Relaxed point defects in Zn2Ga2O5 (R3m)

Each is one defect in a periodic cell, named by the atoms that it adds and removes. Nearby atoms may have rearranged, and its site needn't be the most stable one. Unless it was free, the lattice is the bulk crystal's, which may come from another functional.

Ga in place of one O atom (Ga19O44Zn18, charge -1), loosely relaxed in r2SCAN:
81
Lattice="-9.529 0 0 -4.7645 8.2523 0 -1.5882 -0.9169 -11.2117" pbc="T T T"
Zn -6.36 1.868 -11.204
Zn -4.682 -0.885 -11.142
Zn -7.904 4.644 -11.147
O -11.146 1.03 -10.935
O -14.197 6.41 -10.857
O -7.956 0.936 -10.578
O -9.494 3.696 -10.569
O -11.02 6.383 -10.579
O -4.768 0.96 -10.513
O -12.689 3.688 -10.538
O -6.308 3.7 -10.52
O -7.811 6.488 -10.537
Ga -11.206 0.876 -9.079
Ga -14.187 6.457 -9.004
O -12.542 7.325 -8.685
Ga -8.021 0.902 -8.557
O -9.606 1.858 -8.601
Ga -4.781 0.932 -8.501
O -6.4 1.861 -8.529
O -3.177 1.871 -8.487
Ga -12.688 3.678 -8.493
Ga -9.5 3.654 -8.538
Ga -6.34 3.74 -8.52
O -11.091 4.568 -8.524
O -7.966 4.621 -8.53
O -4.698 4.633 -8.503
Ga -11.025 6.391 -8.528
O -9.493 7.336 -8.544
Ga -7.805 6.514 -8.444
Ga -5.929 7.523 -7.56
O -7.994 0.884 -6.564
O -4.813 0.916 -6.519
O -9.582 3.563 -6.512
O -12.712 3.654 -6.474
O -6.365 3.683 -6.535
O -11.232 6.397 -6.523
O -8.245 6.288 -6.277
O -1.62 0.614 -6.172
O -5.025 6.521 -6.019
Zn -6.417 1.843 -5.892
Zn -3.17 1.781 -5.909
Zn -4.78 4.617 -5.89
Zn -9.607 1.74 -5.849
Zn -8.01 4.451 -5.816
Zn -11.105 4.574 -5.844
Zn -12.806 7.316 -5.843
Zn -9.732 7.375 -5.77
Zn -6.821 7.083 -5.353
O -6.34 1.831 -3.921
O -3.185 1.816 -3.899
O -9.528 1.853 -3.883
O -11.077 4.605 -3.891
O -4.759 4.571 -3.875
O -12.639 7.337 -3.88
O -7.911 4.59 -3.845
O -9.503 7.35 -3.818
O -6.381 7.324 -3.584
Ga -7.895 0.923 -2.964
Ga -9.501 3.665 -2.978
Ga -3.184 3.655 -3
Ga -11.089 6.429 -2.952
Ga -4.743 0.926 -2.916
Ga -1.585 0.951 -2.907
Ga -6.33 3.665 -2.932
Ga -4.716 6.402 -2.93
Ga -7.946 6.399 -2.757
O -9.446 0.017 -2.047
O -6.314 0.03 -2.001
O -7.902 2.742 -2.042
O -4.754 2.745 -1.971
O -11.146 2.771 -2.044
O -12.681 5.478 -2.031
O -9.523 5.483 -1.962
O -3.194 0.058 -1.893
O -6.325 5.436 -1.903
Zn -9.487 0.026 -0.144
Zn -6.169 0.048 -0.073
Zn -7.855 2.838 -0.118
Zn -1.717 2.844 -0.122
Zn -3.155 5.429 -0.105
Zn -9.507 5.481 -0.001

Ga in place of one O atom (Ga19O44Zn18, charge -3), loosely relaxed in r2SCAN:
81
Lattice="-9.529 0 0 -4.7645 8.2523 0 -1.5882 -0.9169 -11.2117" pbc="T T T"
Zn -1.589 -0.916 -11.205
Zn -4.778 4.582 -11.207
Zn -11.153 4.567 -10.905
O -11.111 0.929 -10.522
O -7.962 0.906 -10.516
O -4.784 0.905 -10.524
O -6.384 3.66 -10.516
O -14.275 6.426 -10.516
O -7.949 6.411 -10.513
O -12.818 3.607 -10.4
O -9.473 3.607 -10.393
O -11.127 6.507 -10.38
Ga -7.952 0.908 -8.55
Ga -4.779 0.913 -8.577
O -6.378 1.819 -8.557
Ga -6.368 3.656 -8.57
Ga -11.117 0.906 -8.528
O -3.168 1.79 -8.508
Ga -12.756 3.634 -8.467
Ga -9.527 3.646 -8.464
O -11.14 4.569 -8.537
O -7.951 4.588 -8.474
O -4.797 4.608 -8.506
Ga -14.298 6.421 -8.527
Ga -11.127 6.432 -8.461
Ga -7.939 6.416 -8.544
O -9.521 7.33 -8.47
O -6.349 7.334 -8.545
O -9.538 1.807 -8.45
O -12.728 7.338 -8.449
O -4.798 0.951 -6.614
O -12.756 3.632 -6.558
O -6.345 3.635 -6.611
O -7.927 6.424 -6.57
O -11.125 0.902 -6.509
O -7.948 0.912 -6.519
O -9.556 3.66 -6.5
O -14.31 6.417 -6.511
O -11.13 6.403 -6.506
Zn -6.352 1.845 -5.856
Zn -7.927 4.573 -5.899
Zn -9.538 7.364 -5.906
Zn -9.538 1.81 -5.808
Zn -3.221 1.788 -5.831
Zn -11.167 4.547 -5.844
Zn -4.813 4.569 -5.831
Zn -12.729 7.338 -5.815
Zn -6.376 7.323 -5.821
O -7.489 4.698 -4.085
O -9.105 7.693 -4.115
O -11.558 4.559 -4.022
O -9.504 1.788 -3.856
O -6.321 1.843 -3.945
O -3.13 1.879 -3.924
O -4.76 4.572 -3.922
O -12.75 7.345 -3.857
O -6.233 7.391 -3.861
Ga -7.807 6.493 -3.141
Ga -4.721 0.907 -2.959
Ga -3.276 3.592 -2.997
Ga -6.311 3.68 -2.986
Ga -11.424 6.206 -2.954
Ga -7.843 0.904 -2.885
Ga -1.586 0.925 -2.871
Ga -4.796 6.384 -2.867
Ga -9.537 3.468 -2.8
O -7.814 2.658 -1.974
O -4.759 2.744 -1.993
O -9.482 0.002 -1.927
O -6.295 0.25 -1.945
O -3.102 0.211 -1.923
O -11.181 2.654 -1.939
O -12.907 5.434 -1.908
O -6.168 5.419 -1.923
Ga -9.491 5.616 -1.915
Zn -11.088 8.226 -0.061
Zn -4.789 2.742 -0.046
Zn -7.944 2.772 -0.048
Zn -1.603 2.758 -0.014
Zn -6.42 5.492 -0.043
Zn -7.98 8.208 -0.041

Ga in place of one O atom (Ga19O44Zn18, charge +2, atomic moments summing to 0.8 μB), loosely relaxed in r2SCAN:
81
Lattice="-9.529 0 0 -4.7645 8.2523 0 -1.5882 -0.9169 -11.2117" pbc="T T T"
Zn -3.215 1.821 -11.192
Zn -9.486 1.682 -11.126
O -9.509 3.653 -11.072
Zn -7.793 4.631 -11.131
Zn -11.142 4.6 -10.783
O -11.142 0.915 -10.537
O -7.881 0.865 -10.498
O -4.783 0.885 -10.526
O -6.291 3.627 -10.5
O -12.753 3.654 -10.508
O -14.313 6.437 -10.524
O -7.966 6.446 -10.524
O -11.142 6.464 -10.499
O -9.535 1.947 -8.651
Ga -4.776 0.903 -8.556
O -11.043 4.541 -8.617
O -8.029 4.532 -8.636
Ga -11.114 0.939 -8.547
Ga -7.956 0.936 -8.539
O -6.357 1.827 -8.494
O -3.188 1.83 -8.534
Ga -12.725 3.659 -8.492
Ga -6.364 3.661 -8.539
O -4.772 4.597 -8.505
Ga -14.319 6.43 -8.539
Ga -11.14 6.433 -8.486
Ga -7.964 6.403 -8.545
O -12.729 7.344 -8.479
O -9.547 7.319 -8.494
O -6.381 7.348 -8.512
Ga -9.521 3.666 -8.066
O -11.096 0.961 -6.562
O -7.998 0.968 -6.551
O -6.385 3.679 -6.565
O -4.772 0.905 -6.543
O -12.689 3.684 -6.545
O -14.331 6.426 -6.533
O -11.16 6.398 -6.519
O -7.969 6.393 -6.545
O -9.547 3.693 -6.242
Zn -6.359 1.833 -5.906
Zn -3.199 1.831 -5.889
Zn -4.787 4.594 -5.896
Zn -9.558 7.335 -5.895
Zn -12.761 7.372 -5.912
Zn -6.381 7.36 -5.921
Zn -9.549 1.77 -5.738
Zn -11.216 4.633 -5.748
Zn -7.86 4.629 -5.749
O -6.343 1.807 -3.941
O -3.21 1.842 -3.946
O -4.712 4.602 -3.927
O -7.673 4.678 -3.864
O -9.632 7.276 -3.886
O -12.817 7.428 -3.936
O -6.357 7.396 -3.915
O -9.59 1.868 -3.797
O -11.207 4.682 -3.806
Ga -11.349 6.563 -3.056
Ga -7.926 6.645 -3.126
Ga -4.794 0.948 -2.972
Ga -6.204 3.609 -3.045
Ga -1.667 0.917 -2.914
Ga -7.954 0.978 -2.901
Ga -9.915 3.543 -2.914
Ga -3.28 3.67 -2.924
Ga -4.805 6.442 -2.905
O -9.568 0.025 -1.974
O -6.384 -0.013 -2.003
O -3.232 0.076 -2.016
O -4.753 2.729 -1.997
O -12.725 5.575 -1.975
O -11.343 2.684 -1.948
O -7.666 2.704 -1.91
O -6.2 5.401 -1.898
Ga -8.283 4.722 -1.701
Zn -0.021 0.001 -0.014
Zn -4.758 2.735 -0.026
Zn -12.71 5.532 -0.013
Zn -11.14 8.236 -0.037
Zn -7.964 8.244 -0.046

Ga in place of one O atom (Ga19O44Zn18, charge +4, atomic moments summing to 0.7 μB), loosely relaxed in r2SCAN:
81
Lattice="-9.529 0 0 -4.7645 8.2523 0 -1.5882 -0.9169 -11.2117" pbc="T T T"
Zn -4.779 -0.888 -11.155
Zn -6.386 1.813 -11.191
Zn -9.586 1.851 -11.207
Zn -3.215 1.889 -11.18
Zn -11.079 -0.791 -11.087
Zn -11.208 4.603 -11.134
Zn -8.013 4.464 -10.974
O -14.257 6.416 -10.718
O -8.002 0.927 -10.495
O -4.778 0.915 -10.547
O -11.177 0.962 -10.452
O -12.835 3.721 -10.512
O -9.644 3.656 -10.469
O -6.329 3.666 -10.511
O -11.127 6.476 -10.517
Ga -14.257 6.394 -8.878
O -7.974 4.725 -8.724
O -9.333 7.261 -8.743
Ga -6.394 3.675 -8.55
O -6.345 7.247 -8.579
Ga -11.139 0.903 -8.47
Ga -7.976 0.937 -8.53
Ga -4.758 0.882 -8.542
O -6.346 1.82 -8.544
O -3.196 1.837 -8.509
O -9.57 1.859 -8.478
Ga -12.743 3.675 -8.519
Ga -9.578 3.704 -8.475
O -11.175 4.619 -8.548
Ga -11.056 6.449 -8.547
O -12.752 7.297 -8.382
O -4.803 4.662 -8.347
Ga -7.89 6.408 -8.007
O -7.983 1.001 -6.556
O -6.514 3.677 -6.599
O -10.938 6.448 -6.586
O -11.134 0.848 -6.497
O -4.782 0.874 -6.537
O -12.663 3.611 -6.513
O -9.552 3.742 -6.524
O -7.869 6.43 -6.195
Zn -12.524 7.432 -6.069
Zn -4.826 4.392 -6.048
Zn -6.373 1.847 -5.906
Zn -9.573 1.886 -5.868
O -14.149 6.34 -5.887
Zn -3.187 1.795 -5.833
Zn -11.159 4.636 -5.825
Zn -7.996 4.511 -5.68
Zn -9.519 7.393 -5.667
Zn -6.252 7.393 -5.664
O -4.809 4.329 -3.979
Ga -4.359 6.185 -4.004
O -12.487 7.481 -4.002
O -9.612 1.902 -3.887
O -6.429 1.899 -3.929
O -3.21 1.697 -3.808
O -8.035 4.616 -3.77
O -11.284 4.685 -3.83
O -6.029 7.147 -3.674
O -9.435 7.422 -3.726
Ga -7.969 1.004 -2.957
Ga -4.935 1.025 -3.027
Ga -3.263 3.586 -2.961
Ga -1.574 1.05 -2.858
Ga -6.427 3.642 -2.878
Ga -9.618 3.699 -2.872
Ga -11.132 6.517 -2.905
Ga -8.077 6.326 -2.773
O -13.123 5.753 -2.09
O -6.36 0.078 -1.999
O -4.808 2.711 -1.954
O -11.21 2.838 -1.95
O -7.998 2.759 -1.955
O -9.49 0.321 -1.855
O -9.689 5.524 -1.903
O -6.595 5.308 -1.771
Ga -5.465 6.822 -1.773
O -7.411 7.938 -1.758
Zn -3.23 5.46 -0.175
Zn -6.291 0.086 -0.079

Ga in place of one O atom (Ga19O44Zn18, charge -2, atomic moments summing to 0.8 μB), loosely relaxed in r2SCAN:
81
Lattice="-9.529 0 0 -4.7645 8.2523 0 -1.5882 -0.9169 -11.2117" pbc="T T T"
Zn -11.097 -0.911 -11.207
Zn -3.186 1.834 -11.207
Zn -4.764 4.578 -11.206
Zn -11.056 4.616 -10.881
O -11.097 0.938 -10.531
O -7.963 0.906 -10.511
O -4.787 0.914 -10.518
O -12.742 3.644 -10.459
O -6.363 3.649 -10.514
O -14.257 6.421 -10.53
O -7.929 6.424 -10.507
O -9.438 3.61 -10.396
O -11.111 6.525 -10.396
Ga -7.953 0.909 -8.557
Ga -4.775 0.918 -8.558
Ga -6.356 3.655 -8.556
O -11.11 4.586 -8.559
O -6.321 7.347 -8.563
Ga -11.111 0.92 -8.537
O -6.375 1.818 -8.53
O -3.169 1.807 -8.544
Ga -12.727 3.649 -8.503
O -7.929 4.601 -8.471
O -4.778 4.596 -8.534
Ga -14.281 6.415 -8.539
Ga -7.915 6.431 -8.541
O -12.711 7.336 -8.453
O -9.503 7.336 -8.471
O -9.531 1.823 -8.448
Ga -9.503 3.659 -8.448
Ga -11.106 6.444 -8.45
O -4.784 0.945 -6.59
O -12.741 3.641 -6.581
O -6.342 3.648 -6.587
O -7.897 6.443 -6.571
O -11.131 0.921 -6.523
O -7.962 0.909 -6.515
O -9.538 3.682 -6.484
O -14.297 6.404 -6.527
O -11.111 6.41 -6.491
Zn -6.364 1.835 -5.876
Zn -7.906 4.606 -5.884
Zn -9.498 7.359 -5.889
Zn -9.54 1.822 -5.823
Zn -3.209 1.815 -5.83
Zn -11.163 4.556 -5.84
Zn -4.788 4.569 -5.833
Zn -12.725 7.337 -5.83
Zn -6.339 7.343 -5.838
O -6.357 1.838 -3.952
O -11.573 4.473 -4.012
O -7.583 4.773 -4.02
O -9.137 7.586 -4.048
O -9.548 1.787 -3.859
O -3.207 1.831 -3.907
O -4.822 4.559 -3.909
O -12.766 7.324 -3.868
O -6.216 7.407 -3.887
Ga -7.755 6.536 -3.078
Ga -4.763 0.888 -2.977
Ga -3.337 3.57 -2.986
Ga -6.373 3.681 -2.989
Ga -11.457 6.192 -2.993
Ga -7.861 0.911 -2.878
Ga -1.6 0.898 -2.877
Ga -4.805 6.4 -2.872
Ga -9.654 3.42 -2.814
O -6.312 0.209 -1.961
O -7.823 2.668 -1.98
O -4.799 2.73 -1.987
O -9.474 0.011 -1.93
O -3.08 0.089 -1.934
O -11.239 2.602 -1.926
O -12.928 5.419 -1.915
Ga -9.562 5.548 -1.927
O -6.24 5.514 -1.925
Zn -7.936 2.777 -0.053
Zn -11.084 8.238 -0.064
Zn -4.797 2.732 -0.045
Zn -6.371 5.505 -0.012
Zn -7.944 8.235 -0.026

Ga in place of one Zn atom (Ga19O45Zn17, charge +1), loosely relaxed in r2SCAN:
81
Lattice="-9.529 0 0 -4.7645 8.2523 0 -1.5882 -0.9169 -11.2117" pbc="T T T"
Zn -6.351 1.832 -11.202
Zn -11.114 4.585 -11.204
O -11.117 0.895 -10.538
O -7.944 0.913 -10.503
O -4.756 0.904 -10.513
O -12.708 3.662 -10.513
O -9.513 3.661 -10.523
O -6.356 3.676 -10.513
O -14.309 6.425 -10.536
O -11.113 6.431 -10.522
O -7.933 6.42 -10.545
Ga -11.114 0.916 -8.59
Ga -14.292 6.419 -8.586
Ga -7.938 6.418 -8.596
Ga -7.939 0.915 -8.515
Ga -4.758 0.914 -8.521
O -9.54 1.828 -8.482
O -6.347 1.834 -8.52
O -3.159 1.828 -8.485
Ga -12.698 3.669 -8.524
Ga -9.524 3.669 -8.532
Ga -6.349 3.67 -8.521
O -11.11 4.585 -8.541
O -7.937 4.599 -8.486
O -4.758 4.599 -8.486
Ga -11.112 6.417 -8.532
O -12.714 7.324 -8.483
O -9.512 7.325 -8.485
O -6.351 7.335 -8.44
O -11.115 0.846 -6.455
O -7.939 0.92 -6.515
O -4.76 0.92 -6.518
O -12.693 3.674 -6.522
O -9.532 3.675 -6.524
O -6.348 3.671 -6.518
O -11.113 6.414 -6.525
O -14.352 6.455 -6.455
O -7.875 6.456 -6.46
Ga -6.352 7.335 -5.885
Zn -6.349 1.838 -5.834
Zn -9.514 1.854 -5.835
Zn -3.189 1.852 -5.832
Zn -11.113 4.59 -5.826
Zn -7.943 4.567 -5.835
Zn -4.755 4.565 -5.833
Zn -12.68 7.344 -5.834
Zn -9.546 7.345 -5.835
O -6.352 7.333 -3.996
O -9.53 1.835 -3.874
O -6.352 1.831 -3.869
O -3.177 1.833 -3.869
O -11.116 4.583 -3.865
O -7.945 4.582 -3.872
O -4.762 4.578 -3.87
O -12.7 7.33 -3.874
O -9.531 7.329 -3.872
Ga -7.937 0.913 -2.935
Ga -4.768 0.912 -2.928
Ga -1.588 0.932 -2.939
Ga -9.53 3.665 -2.92
Ga -6.354 3.66 -2.928
Ga -3.174 3.663 -2.917
Ga -11.115 6.41 -2.919
Ga -7.958 6.405 -2.933
Ga -4.741 6.4 -2.937
O -9.554 -0.024 -2.012
O -6.351 -0.008 -1.967
O -3.144 -0.022 -2.001
O -11.113 2.743 -1.965
O -7.938 2.742 -1.968
O -4.761 2.744 -1.96
O -12.701 5.495 -1.964
O -9.523 5.495 -1.96
O -6.347 5.531 -2.003
Zn -9.534 -0.006 -0.065
Zn -6.35 0.007 -0.009
Zn -3.183 0.003 -0.038
Zn -7.932 2.747 -0.01
Zn -1.597 2.753 -0.009
Zn -6.35 5.491 -0.039
Zn -3.176 5.49 -0.007

Li in place of one Zn atom (Ga18LiO45Zn17, charge +1), loosely relaxed in r2SCAN:
81
Lattice="-9.529 0 0 -4.7645 8.2523 0 -1.5882 -0.9169 -11.2117" pbc="T T T"
Zn -6.334 1.848 -11.183
Zn -11.084 4.607 -11.16
Zn -7.924 -0.911 -11.146
Zn -12.69 1.844 -11.11
Zn -9.517 1.847 -11.147
Zn -4.753 4.599 -11.108
O -7.915 6.434 -10.853
O -11.1 0.854 -10.506
O -7.914 0.934 -10.514
O -4.762 0.865 -10.503
O -12.67 3.692 -10.514
O -9.456 3.719 -10.507
O -6.399 3.699 -10.502
O -14.341 6.47 -10.504
O -11.033 6.459 -10.506
Ga -7.869 6.459 -9.044
O -3.158 1.848 -8.583
O -9.492 1.88 -8.566
O -4.746 4.595 -8.583
O -12.645 7.342 -8.57
Ga -11.089 0.929 -8.47
Ga -7.91 0.934 -8.517
Ga -4.728 0.903 -8.489
O -6.312 1.858 -8.515
Ga -12.676 3.687 -8.485
Ga -9.47 3.725 -8.485
Ga -6.348 3.707 -8.488
O -11.079 4.606 -8.532
Ga -14.269 6.439 -8.471
Ga -11.035 6.442 -8.486
O -7.902 4.758 -8.381
O -9.358 7.284 -8.383
O -6.41 7.304 -8.371
O -7.921 0.929 -6.521
O -4.732 0.941 -6.507
O -11.069 1.008 -6.55
O -12.681 3.686 -6.518
O -9.473 3.724 -6.5
O -6.317 3.689 -6.506
O -14.192 6.424 -6.549
O -11.038 6.442 -6.5
Li -6.157 7.45 -6.191
Zn -6.332 1.85 -5.851
Zn -3.116 1.836 -5.838
Zn -9.509 1.866 -5.836
Zn -11.099 4.598 -5.807
Zn -7.882 4.59 -5.792
Zn -4.736 4.644 -5.837
Zn -12.666 7.34 -5.836
Zn -9.495 7.39 -5.791
O -7.68 6.573 -5.689
O -6.944 6.987 -4.418
O -9.592 1.826 -3.857
O -6.396 1.808 -3.872
O -3.198 1.862 -3.864
O -4.75 4.552 -3.864
O -12.743 7.284 -3.856
O -8.02 4.449 -3.825
O -11.15 4.566 -3.831
O -9.683 7.333 -3.824
Ga -7.979 0.892 -2.951
Ga -8.079 6.335 -2.985
Ga -4.832 0.896 -2.939
Ga -1.658 1.066 -2.881
Ga -9.559 3.64 -2.883
Ga -6.402 3.616 -2.94
Ga -3.2 3.651 -2.906
Ga -4.666 6.279 -2.879
Ga -11.152 6.401 -2.882
O -9.705 -0.107 -2.151
O -3.148 -0.032 -2.106
O -6.362 5.535 -2.107
O -4.795 2.727 -1.956
O -6.431 -0.012 -1.917
O -7.985 2.678 -1.918
O -11.143 2.756 -1.896
O -12.71 5.468 -1.895
O -9.545 5.486 -1.93
Zn -9.436 0.057 -0.201
Zn -3.232 0.055 -0.171
Zn -6.338 5.428 -0.171

Li in place of one Zn atom (Ga18LiO45Zn17, charge +3), loosely relaxed in r2SCAN:
81
Lattice="-9.529 0 0 -4.7645 8.2523 0 -1.5882 -0.9169 -11.2117" pbc="T T T"
Zn -7.918 -0.906 -11.166
Zn -6.334 1.847 -11.205
Zn -9.515 1.851 -11.168
Zn -11.089 4.611 -11.173
Zn -3.168 1.845 -11.117
Zn -4.756 4.599 -11.117
O -7.911 6.434 -10.833
O -11.096 0.865 -10.516
O -7.915 0.939 -10.522
O -4.769 0.865 -10.51
O -12.667 3.693 -10.515
O -9.459 3.72 -10.517
O -6.402 3.693 -10.509
O -14.329 6.471 -10.512
O -11.035 6.459 -10.51
Ga -7.871 6.456 -9.018
O -3.161 1.844 -8.572
O -4.745 4.59 -8.576
O -12.641 7.347 -8.552
Ga -11.086 0.933 -8.493
Ga -7.907 0.933 -8.525
Ga -4.73 0.899 -8.503
O -9.486 1.877 -8.549
O -6.312 1.857 -8.482
Ga -12.676 3.683 -8.493
Ga -9.471 3.72 -8.498
Ga -6.349 3.706 -8.5
O -11.078 4.601 -8.508
Ga -14.263 6.437 -8.491
Ga -11.038 6.438 -8.498
O -7.906 4.747 -8.361
O -9.365 7.283 -8.357
O -6.4 7.309 -8.36
O -14.194 6.412 -6.55
O -7.931 0.928 -6.495
O -4.735 0.938 -6.486
O -11.08 1.024 -6.547
O -12.692 3.682 -6.499
O -9.491 3.711 -6.478
O -6.323 3.696 -6.485
O -11.06 6.431 -6.482
Li -6.182 7.442 -6.246
Zn -3.125 1.836 -5.825
Zn -9.52 1.852 -5.821
Zn -6.336 1.851 -5.848
Zn -7.907 4.548 -5.781
Zn -11.109 4.593 -5.791
Zn -4.743 4.645 -5.825
Zn -12.684 7.336 -5.825
Zn -9.537 7.388 -5.786
O -7.712 6.543 -5.712
O -6.998 6.957 -4.5
O -9.585 1.834 -3.857
O -6.388 1.815 -3.881
O -3.184 1.863 -3.866
O -4.742 4.561 -3.865
O -12.734 7.287 -3.857
O -8.018 4.462 -3.831
O -11.144 4.57 -3.833
O -9.669 7.329 -3.835
Ga -8.079 6.335 -2.969
Ga -7.965 0.899 -2.947
Ga -4.82 0.904 -2.944
Ga -1.638 1.086 -2.859
Ga -9.552 3.647 -2.879
Ga -6.389 3.622 -2.944
Ga -3.192 3.657 -2.904
Ga -4.638 6.286 -2.859
Ga -11.143 6.407 -2.881
O -9.686 -0.096 -2.144
O -3.125 -0.041 -2.119
O -6.359 5.557 -2.118
O -4.786 2.731 -1.962
O -6.409 -0.004 -1.924
O -7.968 2.691 -1.923
O -11.135 2.767 -1.889
O -12.696 5.471 -1.888
O -9.54 5.491 -1.93
Zn -3.218 0.044 -0.181
Zn -9.438 0.053 -0.2
Zn -6.337 5.442 -0.181

Li in place of one Zn atom (Ga18LiO45Zn17, atomic moments summing to 0.8 μB), loosely relaxed in r2SCAN:
81
Lattice="-9.529 0 0 -4.7645 8.2523 0 -1.5882 -0.9169 -11.2117" pbc="T T T"
Zn -4.768 -0.881 -11.21
Zn -12.678 1.818 -11.209
Zn -14.295 4.621 -11.209
Zn -11.125 4.581 -11.193
Zn -7.913 4.576 -11.21
O -7.869 6.469 -10.931
O -11.109 0.923 -10.528
O -7.932 0.922 -10.505
O -4.77 0.932 -10.514
O -12.717 3.662 -10.519
O -9.51 3.666 -10.531
O -6.346 3.662 -10.515
O -14.285 6.426 -10.526
O -11.11 6.437 -10.53
Ga -11.128 0.89 -8.612
Ga -9.518 3.676 -8.558
O -7.941 4.693 -8.607
Ga -14.322 6.424 -8.609
Ga -11.104 6.423 -8.555
O -9.439 7.285 -8.605
O -6.462 7.273 -8.616
Ga -7.941 0.916 -8.519
Ga -4.758 0.905 -8.537
O -9.533 1.835 -8.49
O -6.347 1.839 -8.495
O -3.18 1.831 -8.495
Ga -12.709 3.666 -8.532
Ga -6.362 3.683 -8.538
O -11.114 4.585 -8.535
O -4.769 4.583 -8.492
O -12.705 7.33 -8.487
Ga -7.942 6.42 -8.039
O -11.127 0.879 -6.56
O -9.507 3.695 -6.551
O -14.336 6.437 -6.56
O -7.94 0.922 -6.512
O -4.766 0.888 -6.535
O -12.702 3.673 -6.517
O -6.383 3.69 -6.535
O -11.086 6.428 -6.549
O -7.95 6.418 -6.223
Zn -9.552 1.837 -5.874
Zn -12.718 7.322 -5.873
Zn -6.35 1.842 -5.844
Zn -3.169 1.829 -5.85
Zn -11.113 4.59 -5.842
Zn -4.769 4.603 -5.85
Zn -7.95 4.493 -5.719
Zn -9.617 7.383 -5.72
Zn -6.277 7.386 -5.725
O -6.344 1.839 -3.876
O -3.176 1.828 -3.877
O -9.526 1.862 -3.899
O -11.103 4.591 -3.876
O -4.764 4.586 -3.878
O -12.678 7.321 -3.898
O -7.937 4.575 -3.807
O -9.532 7.341 -3.809
O -6.355 7.332 -3.809
Ga -7.948 0.908 -2.904
Ga -4.762 0.928 -2.902
Ga -1.545 0.917 -2.882
Ga -9.527 3.658 -2.9
Ga -6.337 3.657 -2.899
Ga -3.168 3.667 -2.934
Ga -11.119 6.417 -2.899
Ga -7.939 6.414 -2.89
Ga -4.74 6.446 -2.884
O -9.497 0.011 -1.993
O -6.349 0.008 -1.962
O -3.172 0.009 -1.954
O -7.927 2.737 -1.962
O -4.751 2.75 -1.963
O -11.111 2.751 -1.968
O -12.696 5.495 -1.968
O -6.338 5.485 -1.956
O -9.525 5.496 -1.944
Zn -6.383 0.005 -0.002
Li -9.428 0.059 -0.023
Zn -7.953 2.726 -0.002
Zn -4.77 2.753 -0.001

Li in place of one Zn atom (Ga18LiO45Zn17, charge +2, atomic moments summing to 0.9 μB), loosely relaxed in r2SCAN:
81
Lattice="-9.529 0 0 -4.7645 8.2523 0 -1.5882 -0.9169 -11.2117" pbc="T T T"
Zn -7.915 -0.906 -11.163
Zn -9.509 1.85 -11.166
Zn -6.33 1.85 -11.2
Zn -11.084 4.606 -11.169
Zn -12.688 1.847 -11.119
Zn -14.277 4.6 -11.116
O -7.909 6.437 -10.845
O -11.093 0.864 -10.508
O -7.907 0.938 -10.516
O -4.761 0.865 -10.505
O -12.667 3.693 -10.507
O -9.453 3.721 -10.509
O -6.397 3.7 -10.504
O -14.329 6.472 -10.505
O -11.029 6.458 -10.505
Ga -7.87 6.459 -9.036
O -3.16 1.846 -8.562
O -4.745 4.594 -8.564
Ga -11.086 0.935 -8.502
Ga -7.903 0.936 -8.539
Ga -4.728 0.9 -8.512
O -9.484 1.879 -8.542
O -6.308 1.862 -8.48
Ga -12.675 3.686 -8.503
Ga -9.468 3.723 -8.511
Ga -6.349 3.711 -8.509
O -11.077 4.604 -8.504
Ga -14.261 6.439 -8.497
Ga -11.035 6.44 -8.507
O -12.639 7.348 -8.547
O -7.904 4.757 -8.362
O -9.358 7.283 -8.362
O -6.404 7.307 -8.36
O -11.077 1.013 -6.554
O -14.197 6.42 -6.555
O -7.924 0.93 -6.506
O -4.732 0.935 -6.493
O -12.688 3.683 -6.507
O -9.484 3.713 -6.489
O -6.322 3.702 -6.492
O -11.054 6.435 -6.49
Li -6.187 7.44 -6.29
Zn -6.334 1.856 -5.862
Zn -3.119 1.837 -5.838
Zn -9.518 1.851 -5.837
Zn -11.106 4.594 -5.807
Zn -7.905 4.556 -5.79
Zn -4.736 4.649 -5.837
Zn -12.684 7.341 -5.837
Zn -9.535 7.39 -5.791
O -7.695 6.557 -5.7
O -6.987 6.968 -4.482
O -9.585 1.833 -3.862
O -6.386 1.815 -3.886
O -3.185 1.861 -3.869
O -4.743 4.562 -3.867
O -12.733 7.287 -3.859
O -8.017 4.463 -3.835
O -11.144 4.569 -3.837
O -9.668 7.329 -3.836
Ga -7.966 0.899 -2.952
Ga -8.08 6.334 -2.964
Ga -4.823 0.903 -2.944
Ga -1.64 1.084 -2.865
Ga -9.551 3.645 -2.885
Ga -6.392 3.62 -2.945
Ga -3.193 3.655 -2.911
Ga -4.64 6.285 -2.864
Ga -11.144 6.406 -2.885
O -9.688 -0.097 -2.151
O -3.13 -0.038 -2.12
O -6.358 5.554 -2.121
O -4.787 2.732 -1.966
O -6.413 -0.005 -1.928
O -7.971 2.689 -1.929
O -11.134 2.767 -1.898
O -12.696 5.471 -1.896
O -9.542 5.488 -1.933
Zn -9.43 0.06 -0.199
Zn -3.225 0.052 -0.179
Zn -6.335 5.436 -0.179
